Relaxed point defects in NbN (P-6m2)

Each is one defect in a periodic cell, named by the atoms that it adds and removes. Nearby atoms may have rearranged, and its site needn't be the most stable one. Unless it was free, the lattice is the bulk crystal's, which may come from another functional.

Ge in place of one N atom (GeN31Nb32), relaxed in r2SCAN:
64
Lattice="-1.4764 7.6718 -5.753 7.3822 2.5573 -5.753 1.4764 -7.6718 -5.753" pbc="T T T"
Nb 7.384 2.44 -14.307
N 7.378 -0.83 -12.966
N 2.98 1.693 -12.975
N 4.421 -0.847 -12.942
N 5.886 1.692 -12.922
N 4.407 4.254 -12.923
N 5.902 6.842 -12.923
Nb 7.28 -2.498 -11.581
Nb 2.947 0.004 -11.507
Nb 5.89 0.015 -11.503
Nb 4.446 2.56 -11.503
Nb 5.912 5.111 -11.492
N 5.868 -3.389 -10.068
N 1.477 -0.893 -10.068
N 4.408 -0.84 -10.068
N 7.345 -0.83 -10.068
Ge -0.001 1.706 -10.068
N 2.988 1.724 -10.068
N 5.906 1.71 -10.068
N 1.509 4.283 -10.068
N 4.438 4.267 -10.068
N 2.949 6.822 -10.068
N 5.905 6.81 -10.068
N 4.428 9.338 -10.068
Nb 5.912 -5.112 -8.634
Nb 1.482 -2.573 -8.632
Nb 4.409 -2.551 -8.633
Nb 7.28 -2.498 -8.555
Nb 2.947 0.004 -8.628
Nb 5.89 0.015 -8.633
Nb 1.579 2.614 -8.554
Nb 4.446 2.56 -8.632
Nb 2.961 5.13 -8.631
Nb 5.912 5.111 -8.643
Nb 4.42 7.657 -8.631
N 2.954 -3.386 -7.214
N 1.5 -0.87 -7.161
N 4.421 -0.847 -7.193
N 2.98 1.693 -7.161
N 5.886 1.692 -7.214
N 1.477 4.286 -7.169
N 4.407 4.254 -7.213
N 0.023 6.802 -7.222
N 0.002 1.704 -7.137
Nb 3.055 -5.058 -5.828
Nb 4.437 -2.542 -5.751
Nb 5.896 -0.015 -5.751
Nb 7.384 2.44 -5.828
Nb 0.005 5.099 -5.75
Nb 1.477 -2.563 -5.749
Nb 0.006 0.001 -5.738
Nb 2.957 -0.002 -5.748
Nb 1.478 2.552 -5.738
Nb 4.435 2.559 -5.749
Nb 2.932 5.121 -5.75
N 1.485 -0.86 -4.315
N 0.005 1.702 -4.315
N 2.964 1.701 -4.315
N 1.472 4.259 -4.315
Nb 1.477 -2.563 -2.881
Nb 0.006 0.001 -2.892
Nb 2.957 -0.002 -2.881
Nb 1.478 2.552 -2.892
N 0.002 1.704 -1.492
